Relaxed surfaces of Ta5Se11 (Cmcm)

Miller indices refer to the conventional cell with roughly a = 3.5 Å, b = 19.0 Å, c = 22.0 Å. A slab's termination, or an adsorbate's site, needn't be the most stable one. Unless it was free, the lattice is the bulk crystal's, which may come from another functional.

A (112) slab (88 Se and 40 Ta atoms), relaxed in r2SCAN+rVV10 with the first 68 atoms held:
128
Lattice="9.768 0 0 1.2486 22.9601 0 0 0 30.2323" pbc="T T F"
Ta 9.775 3.632 11.66
Se 1.88 20.412 11.7
Se 1.256 9.71 11.944
Ta 6.738 0.765 12.042
Se 5.554 19.046 11.971
Ta 5.017 8.241 12.2
Se 8.966 6.197 12.31
Se 6.612 13.672 12.347
Se 9.321 17.692 12.264
Ta 1.157 12.051 12.66
Se 3.133 16.762 12.654
Ta 5.641 21.472 12.749
Se 4.929 10.677 12.947
Se 7.545 3.222 12.966
Se 6.612 15.902 13.046
Se 1.284 1.916 13.225
Se 2.966 7.141 13.324
Se 10.119 14.596 13.304
Ta 3.502 19.306 13.522
Se 4.762 1.056 13.617
Ta 6.738 5.767 13.611
Se 1.284 4.147 13.924
Se 8.342 0.126 14.007
Se 8.697 11.621 13.96
Ta 2.878 9.577 14.071
Ta 1.157 17.053 14.229
Se 6.639 8.108 14.327
Se 3.59 21.733 14.3
Ta 7.888 14.186 14.611
Se 7.264 20.366 14.571
Se 4.762 4.629 14.738
Se 2.509 12.161 14.811
Ta 9.151 2.604 14.938
Se 1.256 19.383 14.978
Se 0.631 8.682 15.223
Se 4.929 18.017 15.249
Ta 7.362 22.696 15.32
Ta 4.393 7.213 15.478
Se 8.697 16.664 15.542
Se 8.342 5.169 15.589
Se 5.987 12.643 15.625
Ta 10.301 11.023 15.938
Se 2.509 15.734 15.932
Ta 5.017 20.443 16.027
Se 6.92 2.194 16.245
Se 4.305 9.648 16.225
Se 5.987 14.874 16.325
Se 0.659 0.888 16.503
Se 2.341 6.113 16.602
Se 9.494 13.568 16.583
Ta 2.878 18.278 16.801
Se 4.138 0.027 16.895
Ta 6.113 4.739 16.89
Se 0.659 3.118 17.203
Se 8.073 10.592 17.239
Ta 2.254 8.549 17.35
Se 8.966 22.058 17.285
Ta 10.301 16.025 17.507
Se 6.015 7.079 17.605
Se 2.966 20.704 17.578
Se 6.639 19.338 17.849
Ta 7.264 13.158 17.89
Se 4.138 3.6 18.016
Se 1.884 11.133 18.09
Ta 8.526 1.575 18.217
Se 10.399 18.355 18.257
Se 9.775 7.653 18.501
Se 4.305 16.989 18.528
Se 9.107 2.635 7.241
Se 8.203 22.627 7.81
Se 9.045 6.847 8.403
Se 5.663 20.482 8.443
Se 2.608 11.675 8.638
Ta 9.723 4.449 8.816
Ta 7.507 1.648 9.04
Se 7.315 14.702 9.023
Se 3.113 18.311 9.026
Se 7.291 16.927 9.731
Se 1.869 2.998 9.844
Se 0.958 15.774 9.804
Ta 6.543 22.441 9.847
Se 3.926 8.643 9.968
Se 7.716 4.106 10.055
Ta 1.652 13.357 10.06
Se 5.318 2.042 10.183
Ta 7.54 6.808 10.437
Ta 4.158 20.271 10.382
Se 1.845 5.231 10.469
Se 9.195 12.567 10.675
Se 9.073 0.992 10.796
Se 7.325 9.104 10.899
Se 4.21 22.737 10.931
Ta 3.237 10.828 11.048
Ta 1.801 18.006 11.059
Ta 8.466 15.231 11.227
Se 5.402 5.818 11.34
Se 8.002 21.263 11.438
Se 3.299 13.389 11.839
Ta 6.711 21.771 18.514
Ta 3.852 6.198 18.667
Se 7.975 15.803 18.811
Se 7.749 4.124 18.914
Se 5.255 11.698 18.904
Ta 4.398 19.478 19.137
Ta 9.711 9.978 19.329
Se 3.866 8.685 19.431
Se 1.85 14.749 19.44
Se 9.221 12.597 19.583
Se 5.339 13.896 19.643
Se 6.351 1.088 19.66
Se 1.661 5.144 19.778
Ta 2.153 17.271 19.822
Se 10.954 22.82 19.762
Ta 5.531 3.508 19.961
Se 9.749 2.065 20.448
Ta 1.84 7.697 20.376
Se 5.381 21.465 20.521
Ta 7.078 12.207 20.633
Ta 9.387 15.024 20.641
Se 5.573 5.989 20.741
Se 7.47 9.811 20.846
Se 3.071 19.103 21.237
Ta 3.366 5.223 21.517
Se 1.14 9.875 21.471
Se 10.146 16.97 21.814
Se 4.032 2.891 21.934
Se 7.789 14.023 22.299
Se 2.487 7.037 22.837
